Relaxed structures from a DFT study of a free-standing 0.66 nm thick (100) film of Ta (Im-3m); 4 atomic layers

They can include metastable forms, forms that only their symmetry keeps from distorting, and reference structures, such as a clean host or a free molecule. Many lattices were held, and may come from another functional.

A film (4 Ta atoms), relaxed in PBEsol:
4
Lattice="3.3087 0 0 0 3.3087 0 0 0 20" pbc="T T F"
Ta 1.654 1.654 7.71
Ta 0 0 9.179
Ta 1.654 1.654 10.821
Ta 0 0 12.29

A film (4 Ta atoms), relaxed in r2SCAN:
4
Lattice="3.3087 0 0 0 3.3087 0 0 0 20" pbc="T T F"
Ta 1.654 1.654 7.669
Ta 0 0 9.169
Ta 1.654 1.654 10.831
Ta 0 0 12.331
